Relaxed structures from a DFT study of an adlayer of N(CH3)2 on Si/Ti-terminated C54-TiSi2(131) (axes a < b < c)

They can include metastable forms and reference structures, such as a clean host or a free molecule. Learned potentials proposed many of the starting structures, and made any amorphous part.

A slab (C2H6NSi48Ti24), relaxed in rev-vdW-DF2 with the first 36 atoms held:
81
Lattice="11.2998 0 0 -0.3276 9.7828 0 0 0 25" pbc="T T F"
Ti 2.534 0.134 6.02
Si -0.004 1.211 6
Si 8.731 2.317 6.04
Ti 6.192 3.394 6.02
Si 3.653 4.472 6
Si 1.088 5.578 6.04
Ti 9.849 6.655 6.02
Si 7.311 7.733 6
Si 4.746 8.839 6.04
Si 6.667 0.95 6.575
Si 4.103 2.057 6.615
Ti 1.564 3.134 6.596
Si 10.325 4.211 6.575
Si 7.76 5.317 6.615
Ti 5.221 6.395 6.596
Si 2.682 7.472 6.575
Si 0.117 8.578 6.615
Ti 8.879 9.656 6.596
Si 4.083 0.167 8.302
Si 1.518 1.274 8.342
Ti 10.279 2.351 8.322
Si 7.74 3.428 8.302
Si 5.175 4.535 8.342
Ti 2.636 5.612 8.322
Si 0.098 6.689 8.302
Si 8.832 7.796 8.342
Ti 6.294 8.873 8.322
Si 8.189 1.013 8.918
Ti 5.651 2.09 8.898
Si 3.112 3.168 8.878
Si 0.547 4.274 8.918
Ti 9.308 5.351 8.898
Si 6.769 6.428 8.878
Si 4.204 7.535 8.918
Ti 1.666 8.612 8.898
Si 10.427 9.69 8.878
Si 0.515 2.388 10.628
Si 4.175 5.653 10.631
Si 7.832 8.906 10.62
Si 5.596 0.266 10.689
Ti 3.047 1.334 10.681
Si 9.253 3.523 10.689
Ti 6.711 4.589 10.668
Si 1.62 6.782 10.683
Ti 10.361 7.85 10.684
Ti 9.738 1.034 11.188
Si 7.235 2.142 11.194
Ti 2.084 4.301 11.186
Si 10.889 5.405 11.178
Ti 5.746 7.571 11.211
Si 3.244 8.669 11.182
Si 0.955 0 11.277
Si 4.613 3.27 11.3
Si 8.268 6.514 11.283
Ti 7.139 0.266 12.884
Si 4.669 1.291 12.903
Ti 10.782 3.539 12.887
Si 8.337 4.535 12.916
Si 5.64 5.722 12.929
Ti 3.151 6.807 12.904
Si 0.701 7.8 12.907
Si 1.975 2.472 12.982
Si 9.286 8.997 12.967
Ti 2.549 0.001 13.445
Ti 9.868 6.519 13.439
Si 11.26 1.048 13.474
Si 8.772 2.068 13.512
Si 3.552 4.315 13.476
Si 1.106 5.359 13.513
Si 7.285 7.565 13.487
Si 4.753 8.652 13.527
Ti 6.191 3.286 13.649
N 6.202 3.609 15.54
H 6.049 1.493 15.651
H 6.375 5.688 15.805
C 6.083 2.377 16.311
C 6.261 4.772 16.398
H 5.156 2.376 16.917
H 6.949 2.25 16.99
H 5.34 4.859 17.008
H 7.117 4.699 17.099

A slab (C2H6NSi48Ti24), relaxed in rev-vdW-DF2 with the first 36 atoms held:
81
Lattice="11.2998 0 0 -0.3276 9.7828 0 0 0 25" pbc="T T F"
Ti 2.534 0.134 6.02
Si -0.004 1.211 6
Si 8.731 2.317 6.04
Ti 6.192 3.394 6.02
Si 3.653 4.472 6
Si 1.088 5.578 6.04
Ti 9.849 6.655 6.02
Si 7.311 7.733 6
Si 4.746 8.839 6.04
Si 6.667 0.95 6.575
Si 4.103 2.057 6.615
Ti 1.564 3.134 6.596
Si 10.325 4.211 6.575
Si 7.76 5.317 6.615
Ti 5.221 6.395 6.596
Si 2.682 7.472 6.575
Si 0.117 8.578 6.615
Ti 8.879 9.656 6.596
Si 4.083 0.167 8.302
Si 1.518 1.274 8.342
Ti 10.279 2.351 8.322
Si 7.74 3.428 8.302
Si 5.175 4.535 8.342
Ti 2.636 5.612 8.322
Si 0.098 6.689 8.302
Si 8.832 7.796 8.342
Ti 6.294 8.873 8.322
Si 8.189 1.013 8.918
Ti 5.651 2.09 8.898
Si 3.112 3.168 8.878
Si 0.547 4.274 8.918
Ti 9.308 5.351 8.898
Si 6.769 6.428 8.878
Si 4.204 7.535 8.918
Ti 1.666 8.612 8.898
Si 10.427 9.69 8.878
Si 0.516 2.395 10.623
Si 4.166 5.641 10.627
Si 7.832 8.909 10.628
Si 5.605 0.253 10.672
Ti 3.05 1.335 10.677
Si 9.252 3.518 10.685
Ti 6.711 4.577 10.654
Si 1.614 6.788 10.677
Ti 10.359 7.852 10.683
Ti 9.734 1.042 11.215
Si 7.231 2.142 11.19
Ti 2.072 4.311 11.202
Si 10.88 5.405 11.175
Ti 5.739 7.564 11.21
Si 3.241 8.662 11.178
Si 4.604 3.277 11.34
Si 8.262 6.513 11.272
Si 0.63 9.781 11.269
Si 4.692 1.266 12.845
Ti 7.139 0.279 12.894
Ti 10.801 3.538 12.888
Si 8.331 4.53 12.919
Si 5.627 5.692 12.88
Ti 3.15 6.79 12.893
Si 0.693 7.813 12.931
Si 2.099 2.507 13.023
Si 9.302 8.999 12.974
Ti 2.56 0.005 13.431
Si 0.008 1.058 13.45
Ti 9.854 6.522 13.436
Si 8.74 2.12 13.537
Ti 6.199 3.265 13.532
Si 1.074 5.39 13.492
Si 7.277 7.559 13.466
Si 4.761 8.622 13.542
Si 3.641 4.365 13.748
N 4.769 3.737 15.166
H 3.823 1.849 15.401
H 5.554 5.702 15.507
C 4.26 2.643 16.02
C 5.246 4.813 16.073
H 5.087 2.211 16.609
H 3.486 3.019 16.715
H 6.111 4.452 16.655
H 4.447 5.106 16.777

A slab (C2H6NSi48Ti24), relaxed in rev-vdW-DF2 with the first 36 atoms held:
81
Lattice="11.2998 0 0 -0.3276 9.7828 0 0 0 25" pbc="T T F"
Ti 2.534 0.134 6.02
Si -0.004 1.211 6
Si 8.731 2.317 6.04
Ti 6.192 3.394 6.02
Si 3.653 4.472 6
Si 1.088 5.578 6.04
Ti 9.849 6.655 6.02
Si 7.311 7.733 6
Si 4.746 8.839 6.04
Si 6.667 0.95 6.575
Si 4.103 2.057 6.615
Ti 1.564 3.134 6.596
Si 10.325 4.211 6.575
Si 7.76 5.317 6.615
Ti 5.221 6.395 6.596
Si 2.682 7.472 6.575
Si 0.117 8.578 6.615
Ti 8.879 9.656 6.596
Si 4.083 0.167 8.302
Si 1.518 1.274 8.342
Ti 10.279 2.351 8.322
Si 7.74 3.428 8.302
Si 5.175 4.535 8.342
Ti 2.636 5.612 8.322
Si 0.098 6.689 8.302
Si 8.832 7.796 8.342
Ti 6.294 8.873 8.322
Si 8.189 1.013 8.918
Ti 5.651 2.09 8.898
Si 3.112 3.168 8.878
Si 0.547 4.274 8.918
Ti 9.308 5.351 8.898
Si 6.769 6.428 8.878
Si 4.204 7.535 8.918
Ti 1.666 8.612 8.898
Si 10.427 9.69 8.878
Si 0.515 2.388 10.629
Si 4.175 5.653 10.631
Si 7.832 8.906 10.62
Si 5.596 0.266 10.689
Ti 3.047 1.333 10.681
Si 9.253 3.522 10.688
Ti 6.711 4.589 10.668
Si 1.62 6.782 10.683
Ti 10.361 7.85 10.683
Ti 9.738 1.034 11.189
Si 7.235 2.142 11.194
Ti 2.085 4.301 11.187
Si 10.889 5.405 11.178
Ti 5.746 7.571 11.211
Si 3.245 8.669 11.182
Si 0.955 0 11.277
Si 4.612 3.27 11.299
Si 8.268 6.513 11.282
Ti 7.139 0.265 12.883
Si 4.67 1.291 12.899
Ti 10.781 3.539 12.887
Si 8.336 4.535 12.914
Si 5.64 5.723 12.93
Ti 3.151 6.807 12.905
Si 0.701 7.8 12.908
Si 1.974 2.472 12.982
Si 9.287 8.996 12.967
Ti 2.549 0.001 13.445
Ti 9.868 6.519 13.438
Si 11.26 1.049 13.475
Si 8.771 2.068 13.513
Si 3.554 4.314 13.476
Si 1.106 5.358 13.514
Si 7.285 7.565 13.485
Si 4.754 8.651 13.528
Ti 6.19 3.287 13.651
N 6.222 3.632 15.537
H 5.987 1.522 15.632
H 6.473 5.701 15.809
C 6.062 2.399 16.299
C 6.332 4.787 16.4
H 5.141 2.429 16.914
H 6.928 2.231 16.968
H 5.42 4.905 17.018
H 7.19 4.679 17.093

A slab (C2H6NSi48Ti24), relaxed in rev-vdW-DF2 with the first 36 atoms held:
81
Lattice="11.2998 0 0 -0.3276 9.7828 0 0 0 25" pbc="T T F"
Ti 2.534 0.134 6.02
Si -0.004 1.211 6
Si 8.731 2.317 6.04
Ti 6.192 3.394 6.02
Si 3.653 4.472 6
Si 1.088 5.578 6.04
Ti 9.849 6.655 6.02
Si 7.311 7.733 6
Si 4.746 8.839 6.04
Si 6.667 0.95 6.575
Si 4.103 2.057 6.615
Ti 1.564 3.134 6.596
Si 10.325 4.211 6.575
Si 7.76 5.317 6.615
Ti 5.221 6.395 6.596
Si 2.682 7.472 6.575
Si 0.117 8.578 6.615
Ti 8.879 9.656 6.596
Si 4.083 0.167 8.302
Si 1.518 1.274 8.342
Ti 10.279 2.351 8.322
Si 7.74 3.428 8.302
Si 5.175 4.535 8.342
Ti 2.636 5.612 8.322
Si 0.098 6.689 8.302
Si 8.832 7.796 8.342
Ti 6.294 8.873 8.322
Si 8.189 1.013 8.918
Ti 5.651 2.09 8.898
Si 3.112 3.168 8.878
Si 0.547 4.274 8.918
Ti 9.308 5.351 8.898
Si 6.769 6.428 8.878
Si 4.204 7.535 8.918
Ti 1.666 8.612 8.898
Si 10.427 9.69 8.878
Si 0.515 2.388 10.629
Si 4.175 5.653 10.631
Si 7.832 8.906 10.62
Si 5.596 0.265 10.689
Ti 3.047 1.333 10.681
Si 9.253 3.522 10.688
Ti 6.711 4.589 10.668
Si 1.62 6.781 10.683
Ti 10.361 7.85 10.684
Ti 9.738 1.034 11.189
Si 7.235 2.142 11.194
Ti 2.085 4.301 11.187
Si 10.889 5.405 11.178
Ti 5.746 7.571 11.211
Si 3.245 8.669 11.182
Si 0.955 0 11.277
Si 4.612 3.27 11.298
Si 8.268 6.514 11.282
Ti 7.139 0.265 12.884
Si 4.67 1.29 12.9
Ti 10.781 3.539 12.887
Si 8.337 4.535 12.914
Si 5.64 5.723 12.931
Ti 3.152 6.807 12.905
Si 0.702 7.8 12.908
Si 1.974 2.472 12.982
Si 9.287 8.997 12.967
Ti 2.549 0.001 13.445
Ti 9.868 6.519 13.438
Si 11.26 1.048 13.474
Si 8.772 2.068 13.512
Si 3.554 4.314 13.476
Si 1.106 5.358 13.514
Si 7.285 7.565 13.485
Si 4.754 8.651 13.528
Ti 6.191 3.287 13.65
N 6.233 3.63 15.536
H 5.996 1.52 15.629
H 6.489 5.698 15.807
C 6.075 2.396 16.297
C 6.351 4.783 16.398
H 5.158 2.425 16.917
H 6.946 2.226 16.961
H 5.445 4.902 17.025
H 7.215 4.674 17.084

A slab (C2H6NSi48Ti24), relaxed in rev-vdW-DF2 with the first 36 atoms held:
81
Lattice="11.2998 0 0 -0.3276 9.7828 0 0 0 25" pbc="T T F"
Ti 2.534 0.134 6.02
Si -0.004 1.211 6
Si 8.731 2.317 6.04
Ti 6.192 3.394 6.02
Si 3.653 4.472 6
Si 1.088 5.578 6.04
Ti 9.849 6.655 6.02
Si 7.311 7.733 6
Si 4.746 8.839 6.04
Si 6.667 0.95 6.575
Si 4.103 2.057 6.615
Ti 1.564 3.134 6.596
Si 10.325 4.211 6.575
Si 7.76 5.317 6.615
Ti 5.221 6.395 6.596
Si 2.682 7.472 6.575
Si 0.117 8.578 6.615
Ti 8.879 9.656 6.596
Si 4.083 0.167 8.302
Si 1.518 1.274 8.342
Ti 10.279 2.351 8.322
Si 7.74 3.428 8.302
Si 5.175 4.535 8.342
Ti 2.636 5.612 8.322
Si 0.098 6.689 8.302
Si 8.832 7.796 8.342
Ti 6.294 8.873 8.322
Si 8.189 1.013 8.918
Ti 5.651 2.09 8.898
Si 3.112 3.168 8.878
Si 0.547 4.274 8.918
Ti 9.308 5.351 8.898
Si 6.769 6.428 8.878
Si 4.204 7.535 8.918
Ti 1.666 8.612 8.898
Si 10.427 9.69 8.878
Si 0.517 2.392 10.631
Si 4.175 5.645 10.62
Si 7.83 8.91 10.629
Si 5.595 0.262 10.688
Ti 3.054 1.328 10.668
Si 9.262 3.52 10.683
Ti 6.704 4.589 10.683
Si 1.611 6.787 10.689
Ti 10.362 7.855 10.681
Ti 9.727 1.04 11.187
Si 7.231 2.144 11.178
Ti 2.088 4.31 11.211
Si 10.887 5.408 11.182
Ti 5.753 7.556 11.189
Si 3.25 8.663 11.194
Si 0.955 0.009 11.299
Si 4.611 3.253 11.283
Si 8.269 6.521 11.277
Ti 7.124 0.278 12.887
Si 4.679 1.274 12.915
Si 1.983 2.462 12.93
Ti 10.794 3.546 12.904
Si 8.344 4.539 12.907
Ti 3.154 6.787 12.883
Si 0.685 7.812 12.901
Si 5.63 5.736 12.967
Si 9.289 8.994 12.982
Ti 6.211 3.258 13.438
Ti 9.864 6.522 13.445
Si 11.196 1.053 13.476
Si 8.749 2.097 13.514
Si 3.628 4.304 13.486
Si 1.097 5.39 13.528
Si 7.275 7.57 13.475
Si 4.787 8.59 13.512
Ti 2.534 0.025 13.649
N 2.56 0.359 15.538
H 2.036 8.028 15.64
H 2.776 2.432 15.806
C 2.094 8.908 16.304
C 2.65 1.517 16.398
H 1.173 8.923 16.918
H 1.737 1.621 17.017
H 2.963 8.758 16.974
H 3.511 1.425 17.092

A slab (C4H12N2Si48Ti24), relaxed in rev-vdW-DF2 with the first 36 atoms held:
90
Lattice="11.2998 0 0 -0.3276 9.7828 0 0 0 25" pbc="T T F"
Ti 2.534 0.134 6.02
Si -0.004 1.211 6
Si 8.731 2.317 6.04
Ti 6.192 3.394 6.02
Si 3.653 4.472 6
Si 1.088 5.578 6.04
Ti 9.849 6.655 6.02
Si 7.311 7.733 6
Si 4.746 8.839 6.04
Si 6.667 0.95 6.575
Si 4.103 2.057 6.615
Ti 1.564 3.134 6.596
Si 10.325 4.211 6.575
Si 7.76 5.317 6.615
Ti 5.221 6.395 6.596
Si 2.682 7.472 6.575
Si 0.117 8.578 6.615
Ti 8.879 9.656 6.596
Si 4.083 0.167 8.302
Si 1.518 1.274 8.342
Ti 10.279 2.351 8.322
Si 7.74 3.428 8.302
Si 5.175 4.535 8.342
Ti 2.636 5.612 8.322
Si 0.098 6.689 8.302
Si 8.832 7.796 8.342
Ti 6.294 8.873 8.322
Si 8.189 1.013 8.918
Ti 5.651 2.09 8.898
Si 3.112 3.168 8.878
Si 0.547 4.274 8.918
Ti 9.308 5.351 8.898
Si 6.769 6.428 8.878
Si 4.204 7.535 8.918
Ti 1.666 8.612 8.898
Si 10.427 9.69 8.878
Si 0.52 2.383 10.622
Si 4.175 5.641 10.625
Si 7.834 8.91 10.632
Si 5.597 0.26 10.691
Ti 3.056 1.327 10.667
Si 9.253 3.526 10.69
Ti 6.706 4.593 10.681
Si 1.603 6.789 10.697
Ti 10.372 7.853 10.663
Ti 9.727 1.048 11.187
Si 7.229 2.144 11.178
Ti 2.093 4.3 11.197
Si 10.891 5.404 11.196
Ti 5.752 7.551 11.17
Si 3.248 8.661 11.192
Si 4.613 3.25 11.282
Si 8.275 6.529 11.296
Si 0.631 9.777 11.297
Ti 7.129 0.277 12.896
Si 4.685 1.264 12.919
Si 1.978 2.457 12.93
Ti 10.801 3.523 12.89
Si 8.332 4.542 12.896
Ti 3.142 6.784 12.881
Si 0.679 7.802 12.912
Si 9.297 8.985 12.934
Si 5.624 5.736 12.988
Ti 6.204 3.254 13.438
Si 11.191 1.046 13.466
Si 8.742 2.116 13.527
Si 3.619 4.298 13.482
Si 1.114 5.348 13.522
Si 7.218 7.567 13.467
Si 4.794 8.574 13.499
Ti 2.538 0.003 13.643
Ti 9.843 6.548 13.659
N 9.851 6.976 15.527
N 2.593 0.128 15.566
H 9.478 4.886 15.602
H 2.359 7.797 15.742
H 2.46 2.222 15.806
H 10.311 9.004 15.813
C 9.549 5.762 16.275
C 2.565 1.309 16.407
C 9.946 8.137 16.38
C 2.412 8.702 16.366
H 8.582 5.846 16.809
H 8.957 8.392 16.813
H 3.386 8.695 16.895
H 3.499 1.391 16.999
H 10.347 5.54 17.011
H 1.72 1.262 17.124
H 1.609 8.637 17.125
H 10.637 7.949 17.226

A slab (C4H12N2Si48Ti24), relaxed in rev-vdW-DF2 with the first 36 atoms held:
90
Lattice="11.2998 0 0 -0.3276 9.7828 0 0 0 25" pbc="T T F"
Ti 2.534 0.134 6.02
Si -0.004 1.211 6
Si 8.731 2.317 6.04
Ti 6.192 3.394 6.02
Si 3.653 4.472 6
Si 1.088 5.578 6.04
Ti 9.849 6.655 6.02
Si 7.311 7.733 6
Si 4.746 8.839 6.04
Si 6.667 0.95 6.575
Si 4.103 2.057 6.615
Ti 1.564 3.134 6.596
Si 10.325 4.211 6.575
Si 7.76 5.317 6.615
Ti 5.221 6.395 6.596
Si 2.682 7.472 6.575
Si 0.117 8.578 6.615
Ti 8.879 9.656 6.596
Si 4.083 0.167 8.302
Si 1.518 1.274 8.342
Ti 10.279 2.351 8.322
Si 7.74 3.428 8.302
Si 5.175 4.535 8.342
Ti 2.636 5.612 8.322
Si 0.098 6.689 8.302
Si 8.832 7.796 8.342
Ti 6.294 8.873 8.322
Si 8.189 1.013 8.918
Ti 5.651 2.09 8.898
Si 3.112 3.168 8.878
Si 0.547 4.274 8.918
Ti 9.308 5.351 8.898
Si 6.769 6.428 8.878
Si 4.204 7.535 8.918
Ti 1.666 8.612 8.898
Si 10.427 9.69 8.878
Si 0.52 2.383 10.622
Si 4.176 5.641 10.625
Si 7.835 8.91 10.632
Si 5.597 0.26 10.691
Ti 3.056 1.327 10.666
Si 9.253 3.526 10.69
Ti 6.706 4.593 10.681
Si 1.604 6.789 10.697
Ti 10.373 7.853 10.663
Ti 9.727 1.048 11.187
Si 7.229 2.144 11.178
Ti 2.094 4.3 11.197
Si 10.891 5.404 11.196
Ti 5.752 7.551 11.17
Si 3.249 8.661 11.193
Si 4.613 3.25 11.282
Si 8.275 6.529 11.296
Si 0.632 9.777 11.297
Ti 7.13 0.277 12.896
Si 4.686 1.264 12.919
Si 1.978 2.457 12.93
Ti 10.801 3.523 12.889
Si 8.332 4.543 12.896
Ti 3.142 6.784 12.881
Si 0.68 7.802 12.912
Si 9.298 8.985 12.936
Si 5.625 5.736 12.988
Ti 6.205 3.254 13.439
Si 11.192 1.046 13.467
Si 8.742 2.116 13.527
Si 3.619 4.298 13.482
Si 1.116 5.347 13.521
Si 7.219 7.567 13.467
Si 4.795 8.574 13.498
Ti 2.539 0.003 13.643
Ti 9.845 6.547 13.659
N 9.866 6.97 15.528
N 2.603 0.122 15.566
H 9.499 4.879 15.596
H 2.378 7.793 15.748
H 2.458 2.216 15.803
H 10.323 8.998 15.818
C 9.579 5.751 16.273
C 2.577 1.306 16.405
C 9.969 8.127 16.385
C 2.435 8.7 16.369
H 8.62 5.829 16.823
H 8.985 8.377 16.833
H 3.415 8.697 16.887
H 3.518 1.396 16.986
H 10.388 5.527 16.996
H 1.742 1.254 17.132
H 1.641 8.635 17.137
H 10.672 7.937 17.22

A slab (C4H12N2Si48Ti24), relaxed in rev-vdW-DF2 with the first 36 atoms held:
90
Lattice="11.2998 0 0 -0.3276 9.7828 0 0 0 25" pbc="T T F"
Ti 2.534 0.134 6.02
Si -0.004 1.211 6
Si 8.731 2.317 6.04
Ti 6.192 3.394 6.02
Si 3.653 4.472 6
Si 1.088 5.578 6.04
Ti 9.849 6.655 6.02
Si 7.311 7.733 6
Si 4.746 8.839 6.04
Si 6.667 0.95 6.575
Si 4.103 2.057 6.615
Ti 1.564 3.134 6.596
Si 10.325 4.211 6.575
Si 7.76 5.317 6.615
Ti 5.221 6.395 6.596
Si 2.682 7.472 6.575
Si 0.117 8.578 6.615
Ti 8.879 9.656 6.596
Si 4.083 0.167 8.302
Si 1.518 1.274 8.342
Ti 10.279 2.351 8.322
Si 7.74 3.428 8.302
Si 5.175 4.535 8.342
Ti 2.636 5.612 8.322
Si 0.098 6.689 8.302
Si 8.832 7.796 8.342
Ti 6.294 8.873 8.322
Si 8.189 1.013 8.918
Ti 5.651 2.09 8.898
Si 3.112 3.168 8.878
Si 0.547 4.274 8.918
Ti 9.308 5.351 8.898
Si 6.769 6.428 8.878
Si 4.204 7.535 8.918
Ti 1.666 8.612 8.898
Si 10.427 9.69 8.878
Si 0.519 2.388 10.632
Si 4.177 5.644 10.622
Si 7.833 8.902 10.625
Si 5.588 0.267 10.697
Ti 3.058 1.331 10.663
Si 9.254 3.521 10.691
Ti 6.713 4.588 10.667
Si 1.611 6.787 10.69
Ti 10.363 7.854 10.681
Ti 9.737 1.03 11.17
Si 7.234 2.139 11.192
Ti 2.084 4.309 11.187
Si 10.886 5.405 11.178
Ti 5.751 7.561 11.197
Si 3.248 8.664 11.196
Si 0.96 0.007 11.296
Si 4.617 3.255 11.297
Si 8.271 6.51 11.282
Ti 7.127 0.262 12.881
Si 4.664 1.28 12.912
Si 1.982 2.463 12.934
Ti 10.787 3.538 12.896
Si 8.342 4.525 12.919
Si 5.635 5.718 12.93
Ti 3.158 6.784 12.89
Si 0.69 7.803 12.896
Si 9.282 8.997 12.988
Ti 9.862 6.515 13.438
Si 11.203 1.045 13.467
Si 8.779 2.053 13.499
Si 3.549 4.307 13.467
Si 1.099 5.376 13.527
Si 7.277 7.559 13.482
Si 4.772 8.609 13.522
Ti 6.195 3.264 13.643
Ti 2.528 0.026 13.659
N 2.532 0.449 15.529
N 6.253 3.395 15.565
H 1.839 8.141 15.607
H 6.332 1.281 15.74
H 2.985 2.479 15.813
H 6.136 5.49 15.804
C 1.906 9.018 16.279
C 2.622 1.612 16.38
C 6.39 2.185 16.365
C 6.235 4.577 16.406
H 1.631 1.864 16.811
H 0.938 9.1 16.812
H 7.363 2.171 16.896
H 7.172 4.652 16.996
H 2.703 8.802 17.017
H 5.585 2.124 17.123
H 5.393 4.536 17.125
H 3.312 1.426 17.227

A slab (C4H12N2Si48Ti24), relaxed in rev-vdW-DF2 with the first 36 atoms held:
90
Lattice="11.2998 0 0 -0.3276 9.7828 0 0 0 25" pbc="T T F"
Ti 2.534 0.134 6.02
Si -0.004 1.211 6
Si 8.731 2.317 6.04
Ti 6.192 3.394 6.02
Si 3.653 4.472 6
Si 1.088 5.578 6.04
Ti 9.849 6.655 6.02
Si 7.311 7.733 6
Si 4.746 8.839 6.04
Si 6.667 0.95 6.575
Si 4.103 2.057 6.615
Ti 1.564 3.134 6.596
Si 10.325 4.211 6.575
Si 7.76 5.317 6.615
Ti 5.221 6.395 6.596
Si 2.682 7.472 6.575
Si 0.117 8.578 6.615
Ti 8.879 9.656 6.596
Si 4.083 0.167 8.302
Si 1.518 1.274 8.342
Ti 10.279 2.351 8.322
Si 7.74 3.428 8.302
Si 5.175 4.535 8.342
Ti 2.636 5.612 8.322
Si 0.098 6.689 8.302
Si 8.832 7.796 8.342
Ti 6.294 8.873 8.322
Si 8.189 1.013 8.918
Ti 5.651 2.09 8.898
Si 3.112 3.168 8.878
Si 0.547 4.274 8.918
Ti 9.308 5.351 8.898
Si 6.769 6.428 8.878
Si 4.204 7.535 8.918
Ti 1.666 8.612 8.898
Si 10.427 9.69 8.878
Si 0.519 2.383 10.623
Si 4.175 5.641 10.624
Si 7.833 8.91 10.632
Si 5.597 0.26 10.69
Ti 3.055 1.327 10.667
Si 9.253 3.527 10.691
Ti 6.706 4.594 10.682
Si 1.603 6.789 10.696
Ti 10.372 7.854 10.663
Ti 9.726 1.048 11.187
Si 7.229 2.145 11.178
Ti 2.093 4.3 11.196
Si 10.891 5.403 11.195
Ti 5.751 7.552 11.17
Si 3.249 8.66 11.191
Si 4.613 3.25 11.28
Si 8.276 6.529 11.298
Si 0.631 9.779 11.297
Ti 7.127 0.277 12.896
Si 4.684 1.263 12.915
Si 1.977 2.459 12.932
Ti 10.8 3.524 12.891
Si 8.331 4.543 12.9
Ti 3.143 6.783 12.88
Si 0.679 7.801 12.909
Si 9.296 8.985 12.934
Si 5.625 5.737 12.989
Ti 6.204 3.253 13.437
Si 11.192 1.045 13.47
Si 8.741 2.115 13.526
Si 3.62 4.299 13.479
Si 1.117 5.347 13.522
Si 7.217 7.568 13.466
Si 4.791 8.575 13.502
Ti 2.537 0.007 13.645
Ti 9.843 6.548 13.658
N 9.821 6.948 15.534
N 2.61 0.2 15.559
H 9.557 4.842 15.624
H 2.211 7.865 15.715
H 2.655 2.293 15.806
H 10.163 9.001 15.817
C 9.579 5.724 16.289
C 2.327 8.759 16.349
C 2.682 1.374 16.405
C 9.851 8.115 16.385
H 8.606 5.764 16.818
H 8.849 8.312 16.82
H 3.292 8.67 16.887
H 3.618 1.373 16.999
H 10.381 5.553 17.034
H 1.836 1.396 17.121
H 1.511 8.747 17.098
H 10.553 7.968 17.229

A slab (C6H18N3Si48Ti24), relaxed in rev-vdW-DF2 with the first 36 atoms held:
99
Lattice="11.2998 0 0 -0.3276 9.7828 0 0 0 25" pbc="T T F"
Ti 2.534 0.134 6.02
Si -0.004 1.211 6
Si 8.731 2.317 6.04
Ti 6.192 3.394 6.02
Si 3.653 4.472 6
Si 1.088 5.578 6.04
Ti 9.849 6.655 6.02
Si 7.311 7.733 6
Si 4.746 8.839 6.04
Si 6.667 0.95 6.575
Si 4.103 2.057 6.615
Ti 1.564 3.134 6.596
Si 10.325 4.211 6.575
Si 7.76 5.317 6.615
Ti 5.221 6.395 6.596
Si 2.682 7.472 6.575
Si 0.117 8.578 6.615
Ti 8.879 9.656 6.596
Si 4.083 0.167 8.302
Si 1.518 1.274 8.342
Ti 10.279 2.351 8.322
Si 7.74 3.428 8.302
Si 5.175 4.535 8.342
Ti 2.636 5.612 8.322
Si 0.098 6.689 8.302
Si 8.832 7.796 8.342
Ti 6.294 8.873 8.322
Si 8.189 1.013 8.918
Ti 5.651 2.09 8.898
Si 3.112 3.168 8.878
Si 0.547 4.274 8.918
Ti 9.308 5.351 8.898
Si 6.769 6.428 8.878
Si 4.204 7.535 8.918
Ti 1.666 8.612 8.898
Si 10.427 9.69 8.878
Si 0.521 2.377 10.626
Si 4.179 5.639 10.626
Si 7.837 8.899 10.624
Si 5.588 0.266 10.697
Ti 3.059 1.331 10.664
Si 9.245 3.528 10.698
Ti 6.716 4.591 10.663
Si 1.603 6.789 10.7
Ti 10.374 7.853 10.663
Ti 9.732 1.036 11.175
Si 7.232 2.138 11.188
Ti 2.091 4.297 11.174
Si 10.889 5.401 11.191
Ti 5.748 7.558 11.173
Si 3.246 8.661 11.191
Si 4.62 3.257 11.303
Si 8.279 6.514 11.3
Si 0.636 9.776 11.304
Ti 7.135 0.258 12.881
Si 4.672 1.267 12.906
Si 1.974 2.458 12.941
Ti 10.789 3.521 12.884
Si 8.327 4.53 12.913
Si 5.635 5.72 12.941
Ti 3.15 6.781 12.885
Si 0.687 7.791 12.917
Si 9.294 8.979 12.941
Si 11.188 1.037 13.469
Si 8.761 2.074 13.514
Si 3.548 4.296 13.472
Si 1.125 5.331 13.509
Si 7.207 7.559 13.461
Si 4.784 8.593 13.513
Ti 2.533 0.002 13.651
Ti 6.188 3.268 13.654
Ti 9.847 6.522 13.651
N 2.494 0.191 15.571
N 6.186 3.574 15.552
N 9.83 6.698 15.572
H 6.074 1.455 15.678
H 10.017 4.59 15.746
H 2.329 7.862 15.729
H 2.349 2.28 15.827
H 6.352 5.655 15.818
H 9.65 8.788 15.815
C 6.114 2.343 16.331
C 2.309 1.354 16.416
C 6.156 4.745 16.401
C 9.962 5.491 16.377
C 9.658 7.867 16.413
C 2.25 8.756 16.367
H 1.331 1.311 16.938
H 5.168 4.85 16.895
H 7.002 2.239 16.987
H 5.207 2.329 16.966
H 10.881 5.529 16.997
H 8.706 7.808 16.98
H 1.35 8.638 17.002
H 3.138 8.78 17.031
H 9.096 5.375 17.057
H 3.095 1.402 17.195
H 6.917 4.67 17.203
H 10.478 7.941 17.155
